Relaxed structures from a DFT study of the Si vacancy at the stacking fault on (110) in MoSi2 (I4/mmm)

They can include metastable forms and reference structures, such as a clean host or a free molecule. Learned potentials proposed many of the starting structures, and made any amorphous part.

A guest at one site (Mo44Si87), relaxed in r2SCAN:
131
Lattice="9.035 0 0 4.4965 7.8366 0 -2.2587 0 24.8242" pbc="T T T"
Si 1.114 0.644 1.188
Si 5.631 0.643 1.188
Mo 3.382 1.956 1.18
Mo 7.899 1.957 1.179
Si 5.648 3.269 1.187
Si 10.167 3.269 1.187
Si 3.363 4.562 1.188
Si 7.88 4.562 1.186
Mo 5.63 5.875 1.179
Mo 10.147 5.875 1.179
Si 7.897 7.188 1.186
Si 12.415 7.188 1.187
Mo 2.247 3.913 3.447
Mo 6.764 3.914 3.445
Mo 4.496 7.833 3.446
Mo 9.012 7.833 3.447
Si 2.266 1.308 3.459
Si 6.784 1.308 3.458
Si 4.494 2.599 3.464
Si 9.016 2.601 3.459
Si 4.514 5.228 3.458
Si 9.032 5.227 3.457
Si 6.746 6.521 3.459
Si 11.264 6.52 3.46
Si 1.122 0.645 5.733
Si 5.629 0.637 5.726
Mo 3.379 1.95 5.72
Mo 7.897 1.96 5.71
Si 5.648 3.268 5.724
Si 10.166 3.261 5.737
Si 3.358 4.558 5.726
Si 7.88 4.56 5.723
Mo 5.632 5.868 5.707
Mo 10.144 5.87 5.705
Si 7.893 7.185 5.739
Si 12.416 7.187 5.741
Mo 4.472 7.821 7.926
Si 6.78 1.306 7.984
Si 4.488 2.593 7.98
Si 9.023 2.571 8.01
Mo 2.244 3.922 7.978
Mo 6.77 3.912 7.969
Si 4.516 5.226 7.984
Si 9.035 5.225 7.986
Si 6.717 6.544 8.016
Si 11.273 6.522 7.995
Mo 9.018 7.816 7.984
Si 2.238 1.278 8.108
Si 5.676 0.615 10.212
Mo 3.444 1.998 10.223
Mo 7.861 1.983 10.234
Si 1.126 3.144 10.207
Si 5.622 3.28 10.218
Si 3.382 4.566 10.212
Si 7.942 4.559 10.214
Mo 5.631 5.807 10.238
Mo 10.163 5.871 10.23
Si 3.468 7.244 10.217
Si 7.708 7.294 10.214
Si 5.615 7.276 12.262
Si 7.96 0.643 12.397
Si 3.376 0.655 12.392
Mo 5.648 1.957 12.432
Si 3.356 3.287 12.419
Si 7.88 3.292 12.423
Si 10.179 4.543 12.395
Si 5.663 4.565 12.428
Mo 3.368 5.878 12.423
Mo 7.905 5.881 12.418
Si 10.122 7.204 12.411
Mo 1.119 1.978 12.468
Si 4.501 6.538 14.624
Mo 2.26 0.002 14.663
Mo 6.778 0.008 14.661
Si 0.011 1.312 14.661
Si 4.526 1.312 14.657
Si 2.234 2.614 14.66
Si 6.757 2.611 14.666
Mo 4.511 3.923 14.663
Mo 9.027 3.927 14.672
Si 2.263 5.24 14.657
Si 6.781 5.24 14.655
Si 9.004 6.531 14.657
Si -1.143 0.648 16.925
Si 3.371 0.648 16.921
Mo 1.125 1.964 16.934
Mo 5.642 1.963 16.932
Si 3.394 3.277 16.927
Si 7.911 3.277 16.929
Si 1.106 4.569 16.928
Si 5.622 4.57 16.926
Mo 3.374 5.882 16.929
Mo 7.891 5.882 16.934
Si 5.64 7.194 16.92
Si 10.16 7.195 16.926
Mo 2.259 0.002 19.198
Mo 6.777 0.002 19.199
Si 0.01 1.315 19.197
Si 4.526 1.315 19.196
Si 2.24 2.607 19.198
Si 6.757 2.607 19.198
Mo 4.508 3.92 19.199
Mo 9.026 3.92 19.199
Si 2.259 5.234 19.195
Si 6.775 5.234 19.197
Si 4.488 6.526 19.196
Si 9.005 6.526 19.197
Si -1.143 0.647 21.468
Si 3.374 0.646 21.468
Mo 1.124 1.96 21.467
Mo 5.642 1.96 21.467
Si 3.392 3.273 21.468
Si 7.91 3.273 21.468
Si 1.105 4.565 21.468
Si 5.622 4.565 21.468
Mo 3.373 5.878 21.467
Mo 7.89 5.878 21.467
Si 5.64 7.191 21.468
Si 10.158 7.191 21.468
Si 0.009 1.312 23.74
Si 4.526 1.312 23.74
Si 2.238 2.604 23.74
Si 6.756 2.604 23.739
Mo 4.506 3.917 23.735
Mo 9.024 3.917 23.735
Si 2.257 5.231 23.74
Si 6.775 5.231 23.74
Si 4.487 6.522 23.739
Si 9.004 6.522 23.74
Mo 6.755 7.836 23.735
Mo 11.272 7.836 23.735

A guest at one site (Mo44Si87), relaxed in r2SCAN:
131
Lattice="9.035 0 0 4.4965 7.8366 0 -2.2587 0 24.8242" pbc="T T T"
Si 1.118 0.647 1.195
Si 5.636 0.648 1.194
Mo 3.385 1.96 1.178
Mo 7.901 1.96 1.178
Si 5.651 3.272 1.194
Si 10.169 3.272 1.195
Si 3.367 4.565 1.194
Si 7.88 4.563 1.2
Mo 5.632 5.877 1.178
Mo 10.15 5.878 1.175
Si 7.899 7.191 1.194
Si 12.416 7.19 1.192
Mo 2.247 3.926 3.442
Mo 4.496 7.836 3.438
Mo 9.021 7.829 3.442
Si 2.27 1.314 3.476
Si 6.781 1.314 3.474
Si 4.509 2.61 3.467
Si 9.017 2.603 3.462
Mo 6.765 3.917 3.451
Si 4.515 5.226 3.473
Si 9.034 5.231 3.461
Si 6.747 6.524 3.461
Si 11.27 6.525 3.46
Si 1.124 0.649 5.734
Mo 3.357 1.943 5.653
Mo 7.906 1.954 5.708
Si 10.173 3.271 5.723
Si 7.879 4.559 5.713
Mo 5.633 5.882 5.704
Mo 10.16 5.879 5.702
Si 7.9 7.193 5.725
Si 12.419 7.189 5.723
Si 5.61 0.68 5.756
Si 3.383 4.528 5.757
Si 5.613 3.252 5.863
Mo 0.01 0.007 7.984
Si 2.389 1.37 7.968
Si 6.702 1.396 7.968
Si 9.037 2.586 7.966
Mo 2.212 3.952 7.997
Mo 6.839 3.957 7.993
Si 4.561 5.103 7.971
Si 9.04 5.236 7.969
Si 6.738 6.548 7.965
Si 11.283 6.533 7.965
Mo 9.024 7.768 7.984
Si 5.54 3.234 10.018
Si 1.155 0.645 10.188
Si 5.641 0.672 10.171
Mo 7.907 1.957 10.236
Si 1.096 3.275 10.207
Si 3.42 4.535 10.174
Si 7.916 4.56 10.213
Mo 5.629 5.89 10.236
Mo 10.155 5.88 10.241
Si 3.342 7.198 10.193
Si 7.858 7.202 10.196
Mo 3.357 1.952 10.282
Si 3.408 0.635 12.416
Si 7.923 0.636 12.413
Mo 1.116 1.958 12.434
Mo 5.646 1.962 12.419
Si 3.355 3.292 12.412
Si 7.871 3.279 12.411
Si 5.653 4.529 12.364
Si 10.172 4.555 12.417
Mo 3.367 5.878 12.422
Mo 7.89 5.877 12.423
Si 5.602 7.198 12.412
Si 10.124 7.211 12.404
Mo 2.258 0.002 14.658
Mo 6.774 0.001 14.663
Si 0.007 1.313 14.668
Si 4.53 1.315 14.659
Si 2.235 2.609 14.665
Si 6.75 2.608 14.661
Mo 4.505 3.92 14.66
Mo 9.022 3.919 14.663
Si 2.259 5.232 14.665
Si 6.771 5.229 14.653
Si 4.483 6.524 14.661
Si 9.001 6.524 14.664
Si -1.147 0.645 16.934
Si 3.371 0.646 16.932
Mo 1.123 1.959 16.931
Mo 5.64 1.96 16.931
Si 3.393 3.274 16.931
Si 7.909 3.274 16.933
Si 1.101 4.564 16.934
Si 5.62 4.564 16.931
Mo 3.371 5.878 16.931
Mo 7.887 5.878 16.93
Si 5.64 7.192 16.933
Si 10.157 7.192 16.934
Mo 2.258 0 19.199
Mo 6.775 0 19.199
Si 0.009 1.314 19.204
Si 4.526 1.314 19.203
Si 2.238 2.605 19.204
Si 6.755 2.605 19.203
Mo 4.506 3.919 19.199
Mo 9.024 3.918 19.199
Si 2.257 5.232 19.204
Si 6.774 5.232 19.203
Si 4.486 6.523 19.204
Si 9.003 6.523 19.203
Si -1.144 0.646 21.475
Si 3.373 0.646 21.474
Mo 1.124 1.959 21.467
Mo 5.641 1.959 21.467
Si 3.392 3.273 21.475
Si 7.909 3.273 21.475
Si 1.104 4.564 21.474
Si 5.622 4.564 21.475
Mo 3.372 5.878 21.467
Mo 7.889 5.877 21.467
Si 5.64 7.191 21.475
Si 10.157 7.191 21.475
Mo 2.259 0 23.734
Mo 6.776 0 23.734
Si 0.01 1.314 23.746
Si 4.527 1.314 23.746
Si 2.24 2.605 23.747
Si 6.757 2.605 23.747
Mo 4.507 3.919 23.735
Mo 9.025 3.918 23.735
Si 2.258 5.232 23.746
Si 6.774 5.231 23.747
Si 4.488 6.523 23.747
Si 9.005 6.523 23.745

A guest at one site (Mo44Si87), relaxed in r2SCAN:
131
Lattice="9.035 0 0 4.4965 7.8366 0 -2.2587 0 24.8242" pbc="T T T"
Si 5.632 0.645 1.195
Si 1.124 0.652 1.201
Mo 3.381 1.958 1.181
Mo 7.897 1.968 1.172
Si 5.65 3.272 1.194
Si 10.166 3.267 1.208
Si 3.362 4.565 1.194
Si 7.885 4.567 1.193
Mo 5.636 5.871 1.172
Mo 10.146 5.877 1.169
Si 7.893 7.192 1.208
Si 12.417 7.191 1.21
Si 4.496 2.604 3.445
Mo 2.246 3.924 3.437
Mo 6.772 3.923 3.435
Mo 4.467 7.82 3.387
Mo 9.017 7.833 3.438
Si 6.786 1.311 3.457
Si 9.032 2.57 3.49
Si 4.514 5.233 3.457
Si 9.031 5.23 3.459
Si 11.271 6.528 3.47
Si 6.723 6.556 3.49
Si 2.226 1.291 3.598
Si 5.65 0.624 5.705
Mo 3.455 2.001 5.713
Mo 7.858 1.995 5.715
Si 10.21 3.131 5.703
Si 5.658 3.275 5.705
Si 3.352 4.591 5.705
Si 7.899 4.576 5.703
Mo 5.64 5.823 5.716
Mo 10.156 5.883 5.714
Si 7.798 7.297 5.702
Si 12.527 7.254 5.706
Si 2.224 1.286 7.809
Si 9.029 2.572 7.921
Si 9.033 5.229 7.948
Si 11.264 6.527 7.941
Si 6.725 6.552 7.92
Si 6.787 1.308 7.951
Si 4.491 2.607 7.962
Mo 2.247 3.923 7.996
Mo 6.772 3.923 8.003
Si 4.514 5.231 7.951
Mo 9.016 7.834 7.997
Mo 4.463 7.814 8.053
Si 1.167 0.649 10.186
Si 5.665 0.643 10.2
Mo 3.38 1.958 10.221
Mo 7.898 1.965 10.231
Si 1.095 3.267 10.183
Si 5.613 3.274 10.199
Si 3.398 4.561 10.197
Si 7.924 4.563 10.202
Mo 5.638 5.871 10.23
Mo 10.146 5.877 10.235
Si 3.338 7.196 10.188
Si 7.856 7.193 10.183
Si 3.406 0.638 12.41
Si 7.924 0.639 12.411
Mo 1.126 1.959 12.424
Mo 5.64 1.959 12.427
Si 3.361 3.276 12.411
Si 7.877 3.279 12.418
Si 5.656 4.556 12.417
Si 10.175 4.553 12.413
Mo 3.375 5.878 12.421
Mo 7.889 5.878 12.424
Si 5.607 7.202 12.409
Si 10.123 7.198 12.418
Mo 2.259 0 14.663
Mo 6.777 0 14.663
Si 0.013 1.311 14.669
Si 4.528 1.312 14.671
Si 2.237 2.606 14.67
Si 6.754 2.606 14.671
Mo 4.507 3.919 14.663
Mo 9.025 3.919 14.663
Si 2.26 5.231 14.669
Si 6.778 5.231 14.671
Si 4.485 6.525 14.669
Si 9.002 6.525 14.671
Si -1.145 0.645 16.939
Si 3.372 0.645 16.939
Mo 1.124 1.959 16.932
Mo 5.642 1.959 16.933
Si 3.394 3.273 16.94
Si 7.912 3.274 16.94
Si 1.103 4.563 16.939
Si 5.62 4.563 16.939
Mo 3.373 5.877 16.932
Mo 7.89 5.877 16.933
Si 5.642 7.192 16.939
Si 10.16 7.192 16.939
Mo 2.259 0 19.2
Mo 6.777 0 19.2
Si 0.01 1.314 19.21
Si 4.527 1.314 19.21
Si 2.239 2.605 19.21
Si 6.757 2.605 19.21
Mo 4.507 3.918 19.2
Mo 9.025 3.918 19.2
Si 2.258 5.232 19.21
Si 6.776 5.232 19.21
Si 4.487 6.523 19.209
Si 9.005 6.523 19.21
Si -1.143 0.646 21.481
Si 3.374 0.646 21.482
Mo 1.125 1.959 21.467
Mo 5.642 1.959 21.467
Si 3.391 3.272 21.481
Si 7.91 3.273 21.48
Si 1.105 4.564 21.482
Si 5.623 4.565 21.48
Mo 3.373 5.878 21.467
Mo 7.89 5.878 21.466
Si 5.64 7.191 21.48
Si 10.158 7.191 21.48
Mo 2.259 0.001 23.733
Mo 6.777 0.001 23.733
Mo 4.508 3.919 23.731
Mo 9.025 3.919 23.733
Si 0.009 1.313 23.752
Si 4.527 1.313 23.752
Si 2.237 2.604 23.759
Si 6.76 2.606 23.752
Si 2.257 5.232 23.752
Si 6.774 5.232 23.751
Si 4.49 6.526 23.752
Si 9.007 6.525 23.752

A guest at one site (Mo44Si87), relaxed in r2SCAN:
131
Lattice="9.035 0 0 4.4965 7.8366 0 -2.2587 0 24.8242" pbc="T T T"
Si 5.651 0.626 1.176
Mo 3.455 2.001 1.178
Mo 7.856 1.995 1.179
Si 10.208 3.132 1.175
Si 5.656 3.275 1.176
Si 3.355 4.59 1.176
Si 7.901 4.576 1.175
Mo 5.64 5.822 1.179
Mo 10.157 5.882 1.179
Si 12.517 7.249 1.176
Si 7.797 7.296 1.175
Si 2.225 1.289 3.28
Si 6.785 1.312 3.424
Si 4.494 2.603 3.436
Si 9.032 2.57 3.391
Si 4.515 5.233 3.423
Si 9.031 5.231 3.421
Si 11.269 6.527 3.414
Si 6.723 6.556 3.391
Mo 2.246 3.924 3.457
Mo 6.772 3.923 3.462
Mo 4.468 7.821 3.505
Mo 9.017 7.833 3.457
Si 5.63 0.644 5.686
Si 1.123 0.651 5.678
Mo 3.381 1.958 5.712
Mo 7.897 1.966 5.72
Si 5.651 3.273 5.686
Si 10.167 3.267 5.671
Si 3.36 4.564 5.685
Si 7.884 4.567 5.687
Mo 5.635 5.872 5.72
Mo 10.146 5.876 5.724
Si 7.894 7.192 5.672
Si 12.417 7.191 5.673
Si 4.493 2.606 7.945
Mo 0 0.001 7.984
Mo 4.518 0.001 7.984
Si 2.27 1.311 7.951
Si 6.787 1.311 7.951
Si 9.016 2.608 7.951
Mo 2.249 3.918 7.984
Mo 6.766 3.919 7.986
Si 4.518 5.23 7.951
Si 9.035 5.23 7.953
Si 6.746 6.528 7.951
Si 11.263 6.527 7.951
Si 1.149 0.645 10.207
Si 5.666 0.645 10.206
Mo 3.383 1.96 10.222
Mo 7.9 1.959 10.221
Si 1.1 3.274 10.208
Si 5.615 3.274 10.206
Si 3.397 4.563 10.206
Si 7.915 4.563 10.207
Mo 5.631 5.878 10.221
Mo 10.148 5.878 10.222
Si 3.347 7.192 10.207
Si 7.865 7.192 10.207
Si 3.407 0.643 12.428
Si 7.924 0.643 12.427
Mo 1.124 1.959 12.426
Mo 5.642 1.959 12.425
Si 3.36 3.275 12.428
Si 7.878 3.275 12.428
Si 5.655 4.561 12.427
Si 10.172 4.561 12.428
Mo 3.373 5.877 12.426
Mo 7.89 5.877 12.426
Si 5.608 7.193 12.428
Si 10.126 7.194 12.428
Mo 2.259 0 14.665
Mo 6.777 0 14.666
Si 0.012 1.311 14.684
Si 4.529 1.311 14.684
Si 2.237 2.606 14.683
Si 6.754 2.607 14.683
Mo 4.507 3.918 14.666
Mo 9.025 3.918 14.665
Si 2.26 5.23 14.684
Si 6.778 5.23 14.683
Si 4.485 6.525 14.683
Si 9.003 6.525 14.683
Mo 1.124 1.959 16.934
Mo 5.642 1.959 16.934
Mo 3.373 5.877 16.934
Mo 7.89 5.877 16.934
Si -1.144 0.645 16.953
Si 3.372 0.645 16.954
Si 3.393 3.273 16.953
Si 7.911 3.273 16.952
Si 1.103 4.563 16.954
Si 5.621 4.563 16.952
Si 5.642 7.191 16.952
Si 10.159 7.191 16.952
Mo 2.259 0 19.2
Mo 6.777 0 19.2
Si 0.009 1.313 19.223
Si 4.527 1.313 19.223
Si 2.237 2.603 19.23
Si 6.76 2.605 19.223
Mo 4.508 3.918 19.198
Mo 9.025 3.918 19.2
Si 2.258 5.232 19.223
Si 6.775 5.231 19.221
Si 4.49 6.525 19.223
Si 9.007 6.524 19.223
Si 3.374 0.644 21.489
Si -1.135 0.651 21.495
Mo 1.122 1.958 21.471
Mo 5.639 1.966 21.461
Si 3.392 3.272 21.489
Si 7.907 3.266 21.503
Si 1.103 4.564 21.489
Si 5.627 4.567 21.488
Mo 3.377 5.871 21.461
Mo 7.888 5.876 21.458
Si 5.634 7.191 21.503
Si 10.158 7.191 21.503
Si 2.237 2.603 23.74
Mo 4.514 3.922 23.721
Mo 9.023 3.923 23.725
Mo 6.759 7.833 23.725
Mo 11.244 7.82 23.676
Si 4.527 1.311 23.752
Si 6.773 2.569 23.785
Si 2.256 5.233 23.752
Si 6.772 5.23 23.754
Si 9.011 6.527 23.762
Si 4.464 6.555 23.785
Si -0.031 1.29 23.89

A guest at one site (Mo44Si87), relaxed in r2SCAN:
131
Lattice="9.035 0 0 4.4965 7.8366 0 -2.2587 0 24.8242" pbc="T T T"
Si 5.61 3.249 1.02
Si 1.122 0.65 1.149
Si 5.61 0.678 1.126
Si 3.38 4.529 1.126
Mo 3.354 1.943 1.237
Mo 7.903 1.956 1.189
Si 10.168 3.271 1.159
Si 7.878 4.563 1.172
Mo 5.629 5.883 1.189
Mo 10.155 5.882 1.193
Si 7.897 7.192 1.159
Si 12.413 7.189 1.157
Si 2.267 1.314 3.409
Si 6.779 1.314 3.408
Si 4.506 2.61 3.416
Si 9.014 2.604 3.422
Mo 6.763 3.918 3.443
Si 4.513 5.226 3.408
Si 9.033 5.232 3.422
Si 6.744 6.524 3.422
Si 11.268 6.526 3.423
Mo 2.245 3.925 3.453
Mo 4.494 7.836 3.456
Mo 9.018 7.831 3.453
Si 1.115 0.646 5.688
Si 5.633 0.648 5.687
Mo 3.384 1.96 5.714
Mo 7.9 1.96 5.715
Si 5.652 3.273 5.688
Si 10.169 3.273 5.688
Si 3.365 4.565 5.687
Si 7.877 4.563 5.681
Mo 5.632 5.878 5.715
Mo 10.149 5.878 5.716
Si 7.9 7.192 5.688
Si 12.417 7.191 5.689
Mo 0 0 7.982
Mo 4.517 0 7.982
Si 2.27 1.312 7.958
Si 6.788 1.312 7.958
Si 4.496 2.607 7.957
Si 9.013 2.607 7.957
Mo 2.248 3.918 7.982
Mo 6.766 3.918 7.982
Si 4.519 5.23 7.958
Si 9.035 5.229 7.957
Si 6.744 6.525 7.957
Si 11.262 6.526 7.958
Si 1.148 0.644 10.213
Si 5.665 0.644 10.213
Mo 3.383 1.959 10.221
Mo 7.9 1.959 10.221
Si 1.1 3.274 10.213
Si 5.618 3.274 10.213
Si 3.396 4.562 10.213
Si 7.913 4.563 10.213
Mo 5.631 5.878 10.222
Mo 10.148 5.877 10.221
Si 3.349 7.193 10.213
Si 7.866 7.192 10.213
Si 3.407 0.644 12.433
Si 7.925 0.644 12.434
Mo 1.125 1.959 12.426
Mo 5.642 1.959 12.426
Si 3.36 3.274 12.434
Si 7.877 3.274 12.434
Si 5.655 4.562 12.434
Si 10.173 4.562 12.433
Mo 3.373 5.877 12.426
Mo 7.89 5.877 12.426
Si 5.608 7.192 12.434
Si 10.126 7.192 12.434
Mo 2.259 0 14.665
Mo 6.776 0 14.665
Si 0.012 1.311 14.689
Si 4.529 1.311 14.689
Si 2.238 2.607 14.69
Si 6.754 2.607 14.69
Mo 4.507 3.918 14.665
Mo 9.025 3.918 14.665
Si 2.26 5.229 14.689
Si 6.776 5.229 14.69
Si 4.485 6.525 14.69
Si 9.003 6.525 14.689
Mo 1.125 1.959 16.933
Mo 5.642 1.959 16.933
Mo 3.373 5.877 16.932
Mo 7.891 5.878 16.931
Si -1.143 0.646 16.959
Si 3.375 0.647 16.96
Si 3.393 3.273 16.959
Si 7.911 3.272 16.959
Si 1.106 4.564 16.96
Si 5.619 4.562 16.966
Si 5.641 7.191 16.959
Si 10.158 7.191 16.958
Si 0.009 1.313 19.238
Si 4.521 1.314 19.239
Si 2.248 2.61 19.231
Si 6.756 2.603 19.225
Mo 4.505 3.917 19.204
Mo 9.022 3.925 19.195
Si 2.255 5.226 19.239
Si 6.775 5.231 19.225
Si 4.486 6.523 19.225
Si 9.01 6.526 19.224
Mo 6.76 7.83 19.195
Mo 11.271 7.835 19.191
Mo 1.096 1.943 21.41
Si -1.137 0.65 21.498
Si 3.352 0.678 21.521
Mo 5.645 1.955 21.458
Si 7.91 3.271 21.488
Si 1.121 4.529 21.521
Si 5.62 4.563 21.476
Mo 3.371 5.882 21.458
Mo 7.897 5.881 21.454
Si 5.639 7.191 21.488
Si 10.155 7.189 21.49
Si 3.351 3.249 21.627
Mo 6.784 0.005 23.736
Si 0.11 1.372 23.736
Si 4.426 1.418 23.736
Si 6.775 2.585 23.736
Mo 4.579 3.96 23.736
Mo 8.98 3.954 23.736
Si 2.298 5.092 23.736
Si 6.78 5.235 23.736
Si 4.479 6.549 23.736
Si 9.025 6.535 23.736
Mo 6.764 7.781 23.736
